Relaxed structures: Fm-3m HfO2(110) on Pnma Sr3GeO(100)

4 cells of HfO2(110) on 1 of Sr3GeO(100), with [1-10] along [001]; the film is strained by +0.1% and −0.1% in the plane and +0.1% along its normal. The learned potential PET-MAD placed the film on the substrate, for up to three pairs of terminations. DFT then relaxed up to 6 Å on each side of the interface, with the rest of the substrate held and the rest of the film rigid, and the same atoms of each slab alone.

The strained slab of Fm-3m HfO2(110) alone (44 Hf and 88 O atoms), relaxed in r2SCAN+rVV10:
132
Lattice="7.1282 0 0 0 10.0686 0 0 0 32" pbc="T T F"
O 3.193 0.81 6.981
O 6.756 0.81 6.981
O 3.192 3.218 7.04
O 6.757 3.218 7.04
O 3.192 5.844 6.981
O 6.756 5.844 6.981
O 3.192 8.252 7.04
O 6.756 8.253 7.041
Hf 1.41 1.942 7.306
Hf 4.974 1.942 7.306
Hf 1.41 6.976 7.306
Hf 4.974 6.976 7.306
Hf 3.192 4.512 8.605
Hf 6.756 4.512 8.605
Hf 3.192 9.546 8.605
Hf 6.756 9.546 8.606
O 1.41 0.633 8.845
O 4.974 0.633 8.846
O 1.41 5.667 8.845
O 4.975 5.667 8.845
O 1.41 3.183 8.873
O 4.974 3.183 8.873
O 1.41 8.217 8.873
O 4.974 8.217 8.873
O 3.192 3.875 10.658
O 6.756 3.874 10.658
O 3.192 8.91 10.658
O 6.756 8.909 10.658
O 3.193 1.368 10.793
O 6.757 1.368 10.793
Hf 1.411 2.384 10.824
Hf 4.975 2.384 10.824
O 3.193 6.402 10.793
O 6.757 6.403 10.793
Hf 1.411 7.418 10.824
Hf 4.975 7.418 10.824
O 1.411 1.097 12.513
O 4.975 1.097 12.513
O 1.41 3.613 12.513
O 4.974 3.613 12.513
Hf 3.192 4.872 12.513
Hf 6.756 4.872 12.513
O 1.411 6.132 12.513
O 4.975 6.132 12.513
O 1.41 8.647 12.513
O 4.974 8.647 12.513
Hf 3.192 9.906 12.513
Hf 6.756 9.906 12.513
O 3.192 1.096 14.297
O 6.756 1.096 14.297
Hf 1.41 2.355 14.297
Hf 4.974 2.355 14.297
O 3.193 3.615 14.296
O 6.757 3.615 14.296
O 3.192 6.13 14.297
O 6.756 6.13 14.297
Hf 1.41 7.389 14.297
Hf 4.974 7.389 14.297
O 3.193 8.649 14.296
O 6.757 8.649 14.296
O 1.411 1.097 16.08
O 4.975 1.097 16.08
O 1.41 3.613 16.081
O 4.974 3.613 16.081
Hf 3.192 4.872 16.08
Hf 6.756 4.872 16.08
O 1.411 6.132 16.08
O 4.975 6.132 16.08
O 1.41 8.647 16.081
O 4.974 8.647 16.081
Hf 3.192 9.906 16.08
Hf 6.756 9.906 16.08
O 3.192 1.096 17.864
O 6.756 1.096 17.864
Hf 1.41 2.355 17.864
Hf 4.974 2.355 17.864
O 3.193 3.615 17.864
O 6.757 3.615 17.864
O 3.192 6.13 17.864
O 6.756 6.13 17.864
Hf 1.41 7.389 17.864
Hf 4.974 7.389 17.864
O 3.193 8.649 17.864
O 6.757 8.649 17.864
O 1.411 1.097 19.647
O 4.975 1.097 19.647
O 1.41 3.613 19.648
O 4.974 3.613 19.648
Hf 3.192 4.872 19.647
Hf 6.756 4.872 19.647
O 1.411 6.132 19.647
O 4.975 6.132 19.647
O 1.41 8.647 19.648
O 4.974 8.647 19.648
Hf 3.192 9.906 19.647
Hf 6.756 9.906 19.647
O 3.193 1.098 21.433
O 6.757 1.098 21.433
Hf 1.41 2.354 21.361
Hf 4.974 2.354 21.361
O 3.193 3.614 21.433
O 6.757 3.614 21.433
O 3.193 6.132 21.433
O 6.757 6.132 21.433
Hf 1.41 7.389 21.361
Hf 4.974 7.389 21.361
O 3.193 8.648 21.433
O 6.757 8.648 21.433
O 1.412 1.083 23.213
O 4.976 1.083 23.213
O 1.412 3.619 23.213
O 4.976 3.619 23.213
O 1.412 6.118 23.213
O 4.976 6.118 23.213
O 1.412 8.653 23.213
O 4.976 8.653 23.213
Hf 3.194 4.87 23.384
Hf 6.758 4.87 23.384
Hf 3.194 9.904 23.384
Hf 6.758 9.904 23.384
Hf 1.411 2.352 24.782
Hf 4.976 2.352 24.782
Hf 1.411 7.386 24.782
Hf 4.976 7.386 24.782
O 3.193 1.141 25.039
O 6.757 1.141 25.039
O 3.193 3.565 25.037
O 6.757 3.565 25.037
O 3.193 6.176 25.039
O 6.757 6.176 25.039
O 3.193 8.6 25.037
O 6.757 8.6 25.037

The interface (14 Ge, 44 Hf, 102 O and 42 Sr atoms), relaxed in r2SCAN+rVV10:
202
Lattice="7.1282 0 0 0 10.0686 0 0 0 57.6" pbc="T T F"
Sr 6.179 5.039 6.8
Sr 1.11 0.029 6.857
Sr 3.781 2.507 8.018
O 4.014 5.009 8.033
Sr 3.358 7.479 7.996
O 3.233 10.053 8.106
Ge 0.01 2.479 8.35
Ge 0.103 7.492 8.322
Sr 5.468 9.826 9.616
Sr 1.79 4.812 9.863
Sr 5.325 5.294 10.03
Sr 1.973 0.207 10.193
Ge 3.589 7.576 11.602
Sr 6.764 2.494 11.667
O 0.009 5.019 11.731
Sr 0.384 7.553 11.733
O 7.096 10.065 11.722
Ge 3.527 2.583 11.788
Sr 5.174 5.329 13.31
Sr 5.174 9.774 13.31
Sr 1.61 0.295 13.652
Sr 1.61 4.74 13.652
Ge 7.101 7.551 15.143
Sr 3.969 2.517 15.215
O 3.564 0 15.26
O 3.564 5.034 15.26
Sr 3.159 7.551 15.305
Ge 0.027 2.517 15.377
Sr 5.518 5.329 16.868
Sr 5.518 9.774 16.868
Sr 1.954 0.295 17.21
Sr 1.954 4.74 17.21
Ge 3.591 7.551 18.701
O 0 0 18.818
Sr 6.723 2.517 18.773
O 0 5.034 18.818
Ge 3.537 2.517 18.936
Sr 0.405 7.551 18.863
Sr 5.174 5.329 20.427
Sr 5.174 9.774 20.427
Sr 1.61 0.295 20.768
Sr 1.61 4.74 20.768
Sr 3.969 2.517 22.332
Ge 7.101 7.551 22.259
O 3.564 0 22.377
O 3.564 5.034 22.377
Sr 3.159 7.551 22.422
Ge 0.027 2.517 22.494
Sr 5.518 5.329 23.985
Sr 5.518 9.774 23.985
Sr 1.954 0.295 24.327
Sr 1.954 4.74 24.327
O 0.027 0.007 25.919
Sr 6.758 2.513 25.901
O 0.015 5.029 25.908
Ge 3.603 7.468 25.87
Ge 3.584 2.482 26.001
Sr 0.364 7.573 26.052
Sr 5.119 9.891 27.369
Sr 1.846 4.694 27.562
Sr 5.413 5.248 27.851
Sr 1.596 0.267 28.15
O 3.758 0.022 29.326
O 3.36 5.058 29.335
Sr 3.377 7.556 29.276
Ge 7.119 7.549 29.421
Ge 7.08 2.549 29.549
Sr 3.934 2.608 29.463
Sr 1.322 5.008 30.768
Sr 5.689 9.962 30.765
O 5.01 1.275 32.735
O 1.532 3.752 32.841
O 1.503 6.303 32.822
O 4.987 8.776 32.797
O 1.461 1.304 32.905
Hf 6.816 2.447 32.931
O 4.951 3.706 32.872
O 5.01 6.342 32.881
O 1.504 8.744 32.924
Hf 6.833 7.435 32.971
Hf 3.23 2.409 33.145
Hf 3.251 7.471 33.155
Hf 5.041 4.955 34.468
Hf 1.431 10.01 34.506
Hf 5.048 9.991 34.503
O 6.765 1.094 34.618
O 6.833 3.614 34.611
Hf 1.456 4.963 34.554
O 6.829 6.114 34.629
O 6.773 8.639 34.625
O 3.279 1.075 34.688
O 3.222 3.618 34.728
O 3.239 6.117 34.703
O 3.287 8.663 34.727
O 5.056 4.045 36.434
O 1.441 9.065 36.441
O 5.059 9.09 36.445
O 1.461 1.52 36.471
O 5.028 1.53 36.515
Hf 6.802 2.591 36.513
O 1.435 4.035 36.455
O 1.463 6.547 36.489
O 5.033 6.571 36.507
Hf 6.808 7.627 36.522
Hf 3.252 2.574 36.553
Hf 3.249 7.608 36.552
Hf 1.465 0.035 38.265
Hf 5.029 0.035 38.265
O 3.247 1.295 38.264
O 6.811 1.295 38.264
O 3.247 3.81 38.265
O 6.811 3.81 38.265
Hf 1.465 5.07 38.265
Hf 5.029 5.07 38.265
O 3.247 6.329 38.264
O 6.811 6.329 38.264
O 3.247 8.845 38.265
O 6.811 8.845 38.265
O 1.465 1.293 40.049
O 5.029 1.293 40.049
Hf 3.247 2.553 40.048
Hf 6.811 2.553 40.048
O 1.465 3.812 40.048
O 5.029 3.812 40.048
O 1.465 6.327 40.049
O 5.029 6.327 40.049
Hf 3.247 7.587 40.048
Hf 6.811 7.587 40.048
O 1.465 8.846 40.048
O 5.029 8.846 40.048
Hf 1.465 0.035 41.832
Hf 5.029 0.035 41.832
O 3.247 1.295 41.832
O 6.811 1.295 41.832
O 3.247 3.81 41.832
O 6.811 3.81 41.832
Hf 1.465 5.07 41.832
Hf 5.029 5.07 41.832
O 3.247 6.329 41.832
O 6.811 6.329 41.832
O 3.247 8.845 41.832
O 6.811 8.845 41.832
O 1.465 1.293 43.616
O 5.029 1.293 43.616
Hf 3.247 2.553 43.615
Hf 6.811 2.553 43.615
O 1.465 3.812 43.615
O 5.029 3.812 43.615
O 1.465 6.327 43.616
O 5.029 6.327 43.616
Hf 3.247 7.587 43.615
Hf 6.811 7.587 43.615
O 1.465 8.846 43.615
O 5.029 8.846 43.615
Hf 1.465 0.035 45.399
Hf 5.029 0.035 45.399
O 3.247 1.295 45.399
O 6.811 1.295 45.399
O 3.247 3.81 45.399
O 6.811 3.81 45.399
Hf 1.465 5.07 45.399
Hf 5.029 5.07 45.399
O 3.247 6.329 45.399
O 6.811 6.329 45.399
O 3.247 8.845 45.399
O 6.811 8.845 45.399
Hf 3.246 2.552 47.113
Hf 6.81 2.552 47.113
Hf 3.246 7.586 47.113
Hf 6.81 7.586 47.113
O 1.466 1.295 47.185
O 5.03 1.295 47.185
O 1.466 3.811 47.184
O 5.03 3.811 47.184
O 1.466 6.329 47.185
O 5.03 6.329 47.185
O 1.466 8.845 47.184
O 5.03 8.845 47.184
O 3.249 1.281 48.965
O 6.813 1.281 48.965
O 3.248 3.816 48.964
O 6.812 3.816 48.964
O 3.249 6.315 48.965
O 6.813 6.315 48.965
O 3.248 8.85 48.964
O 6.812 8.85 48.964
Hf 1.467 0.033 49.135
Hf 5.031 0.033 49.135
Hf 1.467 5.068 49.135
Hf 5.031 5.068 49.135
Hf 3.248 2.549 50.534
Hf 6.812 2.549 50.534
Hf 3.248 7.583 50.534
Hf 6.812 7.583 50.534
O 1.466 1.339 50.791
O 5.03 1.339 50.791
O 1.466 3.763 50.788
O 5.03 3.763 50.788
O 1.466 6.373 50.791
O 5.03 6.373 50.791
O 1.466 8.797 50.788
O 5.03 8.797 50.788
